Relaxed structures: C2/c BiVO4(010) on Fd-3m Y2Ti2O7(100)

2 cells of BiVO4(010) on 1 of Y2Ti2O7(100), with [102] along [011]; the film is strained by −1.4% and −1.5% in the plane and +1.5% along its normal. The learned potential PET-MAD placed the film on the substrate, for up to three pairs of terminations. DFT then relaxed up to 6 Å on each side of the interface, with the rest of the substrate held and the rest of the film rigid, and the same atoms of each slab alone.

The interface (16 Bi, 120 O, 16 Ti, 16 V and 16 Y atoms), relaxed in r2SCAN+rVV10:
184
Lattice="7.1271 0 0 0 7.1271 0 0 0 60.48" pbc="T T F"
O 1.437 1.555 7.563
O 1.432 5.567 7.567
Y 1.88 3.56 8.488
Ti 1.342 7.125 8.478
O 6.942 0.001 9.609
O 0.252 3.563 9.818
O 2.249 1.294 9.893
O 2.248 5.834 9.895
O 3.549 3.562 10.308
Y 0.084 1.777 10.992
Y 0.085 5.354 10.991
Ti 3.37 1.833 11.169
Ti 3.372 5.287 11.167
O 3.602 0 11.941
O 5.123 2.097 12.127
O 5.124 5.031 12.126
O 0.037 -0.001 12.358
O 2.043 2.11 12.363
O 2.044 5.018 12.363
O 0.022 3.562 12.885
Y 5.338 0.001 13.499
Ti 5.426 3.565 13.473
Y 1.76 0 13.606
Ti 1.798 3.564 13.714
O 3.564 3.564 14.378
O 3.564 0 14.832
O 1.461 2.103 14.832
O 5.666 2.103 14.832
O 1.461 5.024 14.832
O 5.666 5.024 14.832
O 0 0 15.286
Ti 0 1.782 16.092
Y 3.564 1.782 16.092
Ti 0 5.345 16.092
Y 3.564 5.345 16.092
O 0 3.564 16.898
O 1.461 1.461 17.352
O 5.666 1.461 17.352
O 3.564 3.564 17.352
O 1.461 5.666 17.352
O 5.666 5.666 17.352
O 3.564 0 17.806
Ti 1.782 0 18.612
Ti 5.345 0 18.612
Y 1.782 3.564 18.612
Y 5.345 3.564 18.612
O 0 0 19.418
O 2.103 1.461 19.872
O 5.024 1.461 19.872
O 0 3.564 19.872
O 2.103 5.666 19.872
O 5.024 5.666 19.872
O 3.564 3.564 20.326
Y 0 1.782 21.132
Ti 3.564 1.782 21.132
Y 0 5.345 21.132
Ti 3.564 5.345 21.132
O 3.564 0 21.938
O 0 0 22.392
O 2.103 2.103 22.392
O 5.024 2.103 22.392
O 2.103 5.024 22.392
O 5.024 5.024 22.392
O 0 3.564 22.845
Ti 5.355 3.563 23.518
Y 5.309 0.006 23.605
Y 1.78 0.038 23.727
Ti 1.843 3.597 23.75
O 3.587 3.571 24.34
O 5.62 5.045 24.824
O 3.604 0.021 24.855
O 5.624 2.121 24.89
O 1.557 2.101 25.096
O 1.532 5.043 25.051
O 0.044 0.016 25.319
Ti 6.909 5.341 26.046
Ti 6.962 1.859 26.086
Y 3.668 1.816 26.24
Y 3.65 5.35 26.225
O 0.011 3.611 26.86
O 5.678 5.778 27.29
O 5.876 1.31 27.407
O 3.864 3.585 27.404
O 3.449 0.031 27.575
Y 5.636 3.7 28.747
Ti 4.924 0.073 28.778
O 5.021 1.66 29.677
O 5.899 5.892 29.693
O 3.472 6.733 30.232
O 0.041 3.497 30.435
O 4.172 4.009 30.61
O 0.697 0.791 30.67
V 3.86 5.549 31.386
V 0.241 2.172 31.515
Bi 0.124 5.843 31.467
Bi 3.847 2.003 31.559
O 2.5 5.356 32.338
O 5.895 1.81 32.401
O 5.209 6.145 32.359
O 1.568 2.577 32.51
O 4.134 3.493 33.489
O 6.887 4.324 33.524
O 0.593 7.087 33.51
O 3.373 0.707 33.6
Bi 1.948 3.906 34.413
V 5.51 3.908 34.443
Bi 5.529 0.329 34.471
V 1.953 0.362 34.486
O 5.085 5.325 35.344
O 1.544 1.8 35.364
O 5.905 2.521 35.375
O 2.309 6.108 35.423
O 4.086 0.748 36.426
O 3.374 3.529 36.429
O 0.522 4.312 36.426
O 6.938 7.093 36.429
Bi 0.17 2.14 37.376
V 3.733 2.14 37.373
V 0.169 5.703 37.373
Bi 3.734 5.704 37.376
O 2.348 1.785 38.324
O 5.119 2.504 38.315
O 5.911 5.349 38.324
O 1.556 6.068 38.315
O 4.131 0.006 39.369
O 6.902 0.721 39.378
O 0.567 3.57 39.369
O 3.339 4.284 39.378
Bi 1.95 0.362 40.318
V 5.514 0.359 40.321
V 1.951 3.923 40.321
Bi 5.514 3.926 40.318
O 5.154 1.75 41.264
O 2.306 2.529 41.261
O 1.59 5.313 41.264
O 5.87 6.092 41.261
O 0.522 0.748 42.296
O 6.938 3.529 42.299
O 4.086 4.312 42.296
O 3.374 7.093 42.299
V 0.169 2.14 43.243
Bi 3.734 2.14 43.246
Bi 0.17 5.704 43.246
V 3.733 5.703 43.243
O 5.911 1.785 44.193
O 1.556 2.504 44.184
O 2.348 5.349 44.193
O 5.119 6.068 44.184
O 0.567 0.006 45.239
O 3.339 0.721 45.248
O 4.131 3.57 45.239
O 6.902 4.284 45.248
V 1.951 0.359 46.191
Bi 5.514 0.362 46.187
Bi 1.95 3.926 46.187
V 5.514 3.923 46.191
O 1.59 1.75 47.133
O 5.87 2.529 47.131
O 5.154 5.313 47.133
O 2.306 6.092 47.131
O 4.123 0.778 48.22
O 3.339 3.495 48.224
O 0.559 4.341 48.22
O 6.902 7.058 48.224
Bi 0.171 2.138 49.169
V 3.731 2.135 49.166
V 0.168 5.699 49.166
Bi 3.734 5.701 49.169
O 2.298 1.759 50.083
O 5.162 2.522 50.081
O 5.862 5.323 50.083
O 1.599 6.086 50.081
O 4.02 0.005 51.054
O 7.005 0.711 51.066
O 0.456 3.568 51.054
O 3.442 4.275 51.066
Bi 1.948 0.355 51.942
Bi 5.511 3.919 51.942
V 5.509 0.358 51.967
V 1.946 3.921 51.967
O 5.214 1.7 52.911
O 2.236 2.589 52.922
O 1.651 5.263 52.911
O 5.8 6.153 52.922

The strained slab of C2/c BiVO4(010) alone (16 Bi, 64 O and 16 V atoms), relaxed in r2SCAN+rVV10:
96
Lattice="7.1271 0 0 0 7.1271 0 0 0 35.84" pbc="T T F"
O 0.431 0.771 6.827
O 6.973 3.442 6.768
O 3.993 4.315 6.83
O 3.4 6.982 6.757
V 0.167 2.154 7.741
V 3.729 5.705 7.739
Bi 3.752 2.203 7.769
Bi 0.19 5.769 7.767
O 1.677 2.549 8.614
O 5.239 6.112 8.609
O 5.817 1.834 8.685
O 2.254 5.391 8.684
O 3.379 0.767 9.642
O 4.079 3.554 9.609
O 6.943 4.332 9.638
O 0.515 7.121 9.612
V 1.952 0.363 10.543
Bi 5.51 0.369 10.543
Bi 1.947 3.934 10.544
V 5.516 3.925 10.54
O 1.546 1.722 11.48
O 5.897 2.566 11.489
O 5.109 5.283 11.477
O 2.332 6.13 11.492
O 4.078 0.754 12.585
O 3.366 3.535 12.588
O 0.515 4.318 12.585
O 6.93 7.099 12.588
Bi 0.163 2.146 13.535
V 3.725 2.146 13.532
V 0.162 5.709 13.532
Bi 3.726 5.71 13.535
O 2.34 1.791 14.483
O 5.112 2.51 14.474
O 5.904 5.355 14.483
O 1.548 6.074 14.474
O 4.123 0.012 15.528
O 6.895 0.727 15.537
O 0.56 3.576 15.528
O 3.331 4.29 15.537
Bi 1.943 0.368 16.477
V 5.507 0.365 16.48
V 1.943 3.929 16.48
Bi 5.506 3.932 16.477
O 5.146 1.756 17.422
O 2.299 2.535 17.42
O 1.582 5.319 17.422
O 5.862 6.098 17.42
O 0.515 0.754 18.455
O 6.93 3.535 18.458
O 4.078 4.318 18.455
O 3.366 7.099 18.458
V 0.162 2.146 19.401
Bi 3.726 2.146 19.405
Bi 0.163 5.71 19.405
V 3.725 5.709 19.401
O 1.548 2.51 20.343
O 5.112 6.074 20.343
O 5.904 1.791 20.352
O 2.34 5.355 20.352
O 0.56 0.012 21.398
O 3.331 0.727 21.406
O 4.123 3.576 21.398
O 6.895 4.29 21.406
V 1.943 0.365 22.349
Bi 5.506 0.368 22.346
Bi 1.943 3.932 22.346
V 5.507 3.929 22.349
O 1.582 1.756 23.292
O 5.862 2.535 23.29
O 5.146 5.319 23.292
O 2.299 6.098 23.29
O 4.115 0.784 24.379
O 3.331 3.501 24.383
O 0.552 4.347 24.379
O 6.895 7.064 24.383
Bi 0.163 2.144 25.328
V 3.724 2.141 25.325
V 0.16 5.705 25.325
Bi 3.727 5.707 25.328
O 2.291 1.765 26.242
O 5.155 2.528 26.24
O 5.854 5.329 26.242
O 1.591 6.092 26.24
O 4.012 0.011 27.213
O 6.998 0.717 27.224
O 0.449 3.574 27.213
O 3.434 4.281 27.224
Bi 1.94 0.361 28.101
V 5.501 0.364 28.126
V 1.938 3.928 28.126
Bi 5.504 3.925 28.101
O 5.207 1.706 29.07
O 2.228 2.595 29.081
O 1.643 5.269 29.07
O 5.792 6.159 29.081

The interface (16 Bi, 120 O, 16 Ti, 16 V and 16 Y atoms), relaxed in r2SCAN+rVV10:
184
Lattice="7.1271 0 0 0 7.1271 0 0 0 60.48" pbc="T T F"
O 1.437 1.555 7.57
O 1.432 5.567 7.574
Y 1.88 3.56 8.495
Ti 1.342 7.125 8.484
O 6.942 0.001 9.616
O 0.252 3.563 9.825
O 2.249 1.294 9.899
O 2.248 5.834 9.902
O 3.549 3.562 10.315
Y 0.084 1.777 10.999
Y 0.085 5.354 10.997
Ti 3.37 1.833 11.176
Ti 3.372 5.287 11.174
O 3.602 0 11.948
O 5.123 2.097 12.134
O 5.124 5.031 12.133
O 0.037 -0.001 12.365
O 2.043 2.11 12.369
O 2.044 5.018 12.37
O 0.022 3.562 12.892
Y 5.338 0.001 13.505
Ti 5.426 3.565 13.48
Y 1.76 0 13.613
Ti 1.798 3.564 13.721
O 3.564 3.564 14.385
O 3.564 0 14.839
O 1.461 2.103 14.839
O 5.666 2.103 14.839
O 1.461 5.024 14.839
O 5.666 5.024 14.839
O 0 0 15.293
Ti 0 1.782 16.099
Y 3.564 1.782 16.099
Ti 0 5.345 16.099
Y 3.564 5.345 16.099
O 0 3.564 16.905
O 1.461 1.461 17.359
O 5.666 1.461 17.359
O 3.564 3.564 17.359
O 1.461 5.666 17.359
O 5.666 5.666 17.359
O 3.564 0 17.812
Ti 1.782 0 18.619
Ti 5.345 0 18.619
Y 1.782 3.564 18.619
Y 5.345 3.564 18.619
O 0 0 19.425
O 2.103 1.461 19.878
O 5.024 1.461 19.878
O 0 3.564 19.878
O 2.103 5.666 19.878
O 5.024 5.666 19.878
O 3.564 3.564 20.332
Y 0 1.782 21.138
Ti 3.564 1.782 21.138
Y 0 5.345 21.138
Ti 3.564 5.345 21.138
O 3.564 0 21.944
O 0 0 22.398
O 2.103 2.103 22.398
O 5.024 2.103 22.398
O 2.103 5.024 22.398
O 5.024 5.024 22.398
O 0 3.564 22.852
Ti 5.359 3.563 23.524
Y 5.31 7.119 23.612
Y 1.78 7.106 23.733
Ti 1.847 3.54 23.758
O 3.587 3.555 24.347
O 5.622 2.083 24.831
O 5.623 5.007 24.897
O 3.604 7.107 24.862
O 1.533 2.082 25.057
O 1.558 5.025 25.103
O 0.044 7.11 25.325
Ti 6.912 1.788 26.052
Ti 6.961 5.27 26.092
Y 3.652 1.779 26.231
Y 3.667 5.313 26.248
O 0.012 3.517 26.867
O 5.68 1.35 27.297
O 3.866 3.543 27.411
O 5.878 5.818 27.413
O 3.45 7.097 27.582
Y 5.637 3.424 28.753
Ti 4.926 7.053 28.784
O 5.9 1.233 29.7
O 5.023 5.465 29.682
O 3.474 0.391 30.241
O 0.043 3.627 30.443
O 4.173 3.116 30.615
O 0.7 6.332 30.675
V 3.863 1.577 31.393
Bi 0.128 1.284 31.474
V 0.243 4.954 31.522
Bi 3.848 5.123 31.565
O 2.503 1.771 32.346
O 5.212 0.983 32.367
O 5.896 5.318 32.406
O 1.571 4.55 32.517
O 0.593 0.039 33.514
O 6.893 2.802 33.525
O 4.135 3.634 33.493
O 3.379 6.419 33.603
Bi 1.953 3.222 34.416
V 5.514 3.218 34.443
V 1.957 6.764 34.487
Bi 5.534 6.797 34.475
O 5.093 1.803 35.346
O 2.316 1.015 35.423
O 5.913 4.602 35.375
O 1.55 5.327 35.368
O 6.946 0.04 36.435
O 0.533 2.811 36.444
O 3.383 3.603 36.435
O 4.097 6.375 36.444
V 0.172 1.423 37.387
Bi 3.739 1.423 37.384
Bi 0.175 4.986 37.384
V 3.736 4.987 37.387
O 1.563 1.062 38.33
O 5.905 1.778 38.328
O 5.126 4.626 38.33
O 2.342 5.342 38.328
O 3.342 2.846 39.365
O 0.561 3.558 39.362
O 6.906 6.41 39.365
O 4.125 7.122 39.362
V 1.953 3.205 40.309
Bi 5.517 3.206 40.312
Bi 1.953 6.77 40.312
V 5.516 6.768 40.309
O 5.881 1.028 41.251
O 1.598 1.82 41.259
O 2.317 4.592 41.251
O 5.162 5.383 41.259
O 3.383 0.04 42.305
O 4.097 2.811 42.314
O 6.946 3.603 42.305
O 0.533 6.375 42.314
Bi 0.175 1.423 43.254
V 3.736 1.423 43.257
V 0.172 4.987 43.257
Bi 3.739 4.986 43.254
O 5.126 1.062 44.199
O 2.342 1.778 44.197
O 1.563 4.626 44.199
O 5.905 5.342 44.197
O 6.906 2.846 45.235
O 4.125 3.558 45.232
O 3.342 6.41 45.235
O 0.561 7.122 45.232
Bi 1.953 3.206 46.181
V 5.516 3.205 46.178
V 1.953 6.768 46.178
Bi 5.517 6.77 46.181
O 2.317 1.028 47.12
O 5.162 1.82 47.129
O 5.881 4.592 47.12
O 1.598 5.383 47.129
O 6.911 0.065 48.224
O 0.567 2.78 48.226
O 3.348 3.629 48.224
O 4.13 6.344 48.226
V 0.174 1.423 49.168
Bi 3.738 1.424 49.172
Bi 0.174 4.987 49.172
V 3.737 4.987 49.168
O 1.604 1.038 50.086
O 5.87 1.805 50.088
O 5.167 4.601 50.086
O 2.306 5.369 50.088
O 3.449 2.848 51.062
O 0.464 3.557 51.057
O 7.012 6.411 51.062
O 4.028 7.121 51.057
Bi 5.52 3.205 51.942
Bi 1.957 6.768 51.942
V 1.955 3.204 51.968
V 5.519 6.767 51.968
O 5.804 0.976 52.915
O 1.666 1.867 52.913
O 2.24 4.54 52.915
O 5.229 5.431 52.913

The strained slab of C2/c BiVO4(010) alone (16 Bi, 64 O and 16 V atoms), relaxed in r2SCAN+rVV10:
96
Lattice="7.1271 0 0 0 7.1271 0 0 0 35.84" pbc="T T F"
O 3.37 0.119 6.779
O 3.961 2.783 6.837
O 6.932 3.685 6.778
O 0.398 6.349 6.837
Bi 0.202 1.334 7.779
V 3.728 1.393 7.753
Bi 3.766 4.897 7.779
V 0.164 4.958 7.752
O 5.256 0.982 8.592
O 1.692 4.545 8.591
O 2.271 1.695 8.73
O 5.835 5.259 8.731
O 4.085 3.544 9.611
O 0.522 7.107 9.611
O 6.957 2.767 9.652
O 3.393 6.33 9.652
Bi 1.959 3.175 10.55
V 5.53 3.196 10.546
Bi 5.523 6.739 10.55
V 1.966 6.759 10.545
O 2.344 0.992 11.497
O 5.121 1.847 11.486
O 5.907 4.556 11.498
O 1.558 5.41 11.486
O 6.943 0.031 12.597
O 0.53 2.803 12.606
O 3.379 3.595 12.597
O 4.093 6.366 12.606
V 0.169 1.414 13.549
Bi 3.735 1.414 13.546
Bi 0.172 4.978 13.546
V 3.732 4.978 13.549
O 1.559 1.054 14.492
O 5.902 1.77 14.49
O 5.123 4.617 14.492
O 2.338 5.333 14.49
O 3.339 2.837 15.527
O 0.558 3.549 15.524
O 6.902 6.401 15.527
O 4.121 7.113 15.524
V 1.949 3.196 16.471
Bi 5.513 3.197 16.474
Bi 1.95 6.761 16.474
V 5.513 6.76 16.471
O 5.877 1.019 17.413
O 1.595 1.811 17.421
O 2.314 4.583 17.413
O 5.158 5.375 17.421
O 3.379 0.031 18.467
O 4.093 2.803 18.476
O 6.943 3.595 18.467
O 0.53 6.366 18.476
Bi 0.172 1.414 19.416
V 3.732 1.414 19.419
V 0.169 4.978 19.419
Bi 3.735 4.978 19.416
O 5.123 1.054 20.361
O 2.338 1.77 20.359
O 1.559 4.617 20.361
O 5.902 5.333 20.359
O 6.902 2.837 21.397
O 4.121 3.549 21.394
O 3.339 6.401 21.397
O 0.558 7.113 21.394
Bi 1.95 3.197 22.343
V 5.513 3.196 22.34
V 1.949 6.76 22.34
Bi 5.513 6.761 22.343
O 2.314 1.019 23.282
O 5.158 1.811 23.291
O 5.877 4.583 23.282
O 1.595 5.375 23.291
O 6.907 0.057 24.386
O 0.563 2.772 24.388
O 3.344 3.62 24.386
O 4.127 6.335 24.388
V 0.17 1.414 25.33
Bi 3.734 1.415 25.334
Bi 0.171 4.979 25.334
V 3.733 4.978 25.33
O 1.6 1.029 26.248
O 5.866 1.796 26.25
O 5.164 4.593 26.248
O 2.303 5.36 26.25
O 3.445 2.839 27.224
O 0.461 3.549 27.219
O 7.008 6.403 27.224
O 4.024 7.112 27.219
V 1.952 3.195 28.13
Bi 5.517 3.196 28.104
Bi 1.953 6.76 28.104
V 5.515 6.758 28.13
O 5.8 0.967 29.077
O 1.662 1.859 29.075
O 2.236 4.531 29.077
O 5.226 5.422 29.075

The interface (16 Bi, 120 O, 16 Ti, 16 V and 16 Y atoms), relaxed in r2SCAN+rVV10:
184
Lattice="7.1271 0 0 0 7.1271 0 0 0 60.48" pbc="T T F"
O 1.925 5.839 7.589
Y 2.168 3.989 8.842
Ti 1.789 7.102 8.843
O 2.769 1.557 9.328
O 0.155 0.417 9.454
O 0.303 3.689 9.751
O 4.84 6.044 9.891
O 2.008 5.826 10.121
O 3.584 3.689 10.48
Y 6.817 5.609 10.725
Ti 3.458 1.916 11.112
Y 7.096 2.03 11.121
Ti 3.726 5.542 11.163
O 3.562 0.151 12.027
O 2.003 2.161 12.149
O 5.071 2.2 12.101
O 7.112 0.076 12.276
O 5.132 5.122 12.348
O 2.234 5.06 12.497
O 7.118 3.546 12.913
Y 5.387 0.023 13.616
Ti 5.38 3.6 13.624
Ti 1.793 3.687 13.598
Y 1.768 7.095 13.558
O 3.564 3.564 14.403
O 3.564 0 14.857
O 1.461 2.103 14.857
O 5.666 2.103 14.857
O 1.461 5.024 14.857
O 5.666 5.024 14.857
O 0 0 15.31
Ti 0 1.782 16.116
Y 3.564 1.782 16.116
Ti 0 5.345 16.116
Y 3.564 5.345 16.116
O 0 3.564 16.922
O 1.461 1.461 17.376
O 5.666 1.461 17.376
O 3.564 3.564 17.376
O 1.461 5.666 17.376
O 5.666 5.666 17.376
O 3.564 0 17.83
Ti 1.782 0 18.636
Ti 5.345 0 18.636
Y 1.782 3.564 18.636
Y 5.345 3.564 18.636
O 0 0 19.442
O 2.103 1.461 19.896
O 5.024 1.461 19.896
O 0 3.564 19.896
O 2.103 5.666 19.896
O 5.024 5.666 19.896
O 3.564 3.564 20.35
Y 0 1.782 21.156
Ti 3.564 1.782 21.156
Y 0 5.345 21.156
Ti 3.564 5.345 21.156
O 3.564 0 21.962
O 0 0 22.416
O 2.103 2.103 22.416
O 5.024 2.103 22.416
O 2.103 5.024 22.416
O 5.024 5.024 22.416
O 0 3.564 22.87
Ti 1.795 3.53 23.638
Y 5.337 0.04 23.7
Ti 5.354 3.438 23.688
Y 1.811 7.125 23.666
O 3.548 3.569 24.394
O 1.525 2.052 24.884
O 5.698 2.085 24.861
O 3.561 7.085 24.93
O 1.491 4.992 25.118
O 5.59 5.016 25.073
O 0.005 7.047 25.305
Y 3.535 5.142 26.103
Ti 7.027 5.275 26.131
Ti 0.217 1.646 26.208
Y 3.433 1.687 26.371
O 0.04 3.537 26.804
O 5.693 1.33 27.328
O 1.468 1.266 27.351
O 3.972 3.533 27.469
O 3.699 6.82 27.617
O 6.299 5.686 27.962
Ti 5.206 7.105 28.475
Y 5.832 3.293 28.552
O 5.476 1.372 29.78
O 4.064 6.376 30.221
O 0.366 3.289 30.406
O 4.705 3.834 30.647
O 1.099 0.55 30.701
Bi 4.283 1.775 31.473
V 0.584 1.973 31.463
V 4.246 5.291 31.453
Bi 0.657 5.625 31.585
O 2.725 5.134 32.295
O 6.246 1.636 32.44
O 5.576 5.934 32.371
O 1.873 2.371 32.507
O 4.495 3.396 33.454
O 0.162 4.198 33.483
O 0.953 6.843 33.463
O 3.748 0.506 33.58
V 2.334 0.146 34.449
Bi 5.905 0.176 34.432
Bi 2.319 3.669 34.364
V 5.889 3.757 34.394
O 1.912 1.568 35.33
O 6.277 2.36 35.316
O 5.482 5.137 35.332
O 2.689 5.908 35.387
O 4.466 0.559 36.409
O 3.752 3.331 36.418
O 0.902 4.122 36.409
O 0.188 6.894 36.418
Bi 0.546 1.942 37.358
V 4.113 1.942 37.361
V 0.549 5.506 37.361
Bi 4.11 5.505 37.358
O 2.723 1.581 38.303
O 5.507 2.298 38.301
O 6.286 5.145 38.303
O 1.943 5.861 38.301
O 0.16 0.514 39.336
O 0.943 3.366 39.339
O 3.724 4.077 39.336
O 4.506 6.929 39.339
Bi 2.332 0.162 40.286
V 5.896 0.161 40.283
V 2.333 3.724 40.283
Bi 5.896 3.725 40.286
O 5.531 1.547 41.224
O 2.687 2.339 41.233
O 1.968 5.111 41.224
O 6.25 5.903 41.233
O 0.902 0.559 42.279
O 0.188 3.331 42.287
O 4.466 4.122 42.279
O 3.752 6.894 42.287
V 0.549 1.942 43.231
Bi 4.11 1.942 43.227
Bi 0.546 5.505 43.227
V 4.113 5.506 43.231
O 6.286 1.581 44.173
O 1.943 2.298 44.171
O 2.723 5.145 44.173
O 5.507 5.861 44.171
O 3.724 0.514 45.205
O 4.506 3.366 45.209
O 0.16 4.077 45.205
O 0.943 6.929 45.209
V 2.333 0.161 46.152
Bi 5.896 0.162 46.155
Bi 2.332 3.725 46.155
V 5.896 3.724 46.152
O 1.968 1.547 47.094
O 6.25 2.339 47.103
O 5.531 5.111 47.094
O 2.687 5.903 47.103
O 4.501 0.585 48.198
O 3.718 3.3 48.2
O 0.938 4.148 48.198
O 0.155 6.863 48.2
Bi 0.547 1.943 49.146
V 4.112 1.942 49.142
V 0.548 5.506 49.142
Bi 4.111 5.506 49.146
O 2.681 1.557 50.06
O 5.542 2.324 50.061
O 6.245 5.121 50.06
O 1.979 5.888 50.061
O 0.257 0.513 51.031
O 0.837 3.367 51.036
O 3.821 4.077 51.031
O 4.4 6.931 51.036
Bi 2.329 0.16 51.915
V 5.893 0.159 51.941
V 2.33 3.723 51.941
Bi 5.892 3.724 51.915
O 5.609 1.495 52.889
O 2.619 2.387 52.887
O 2.045 5.059 52.889
O 6.183 5.95 52.887
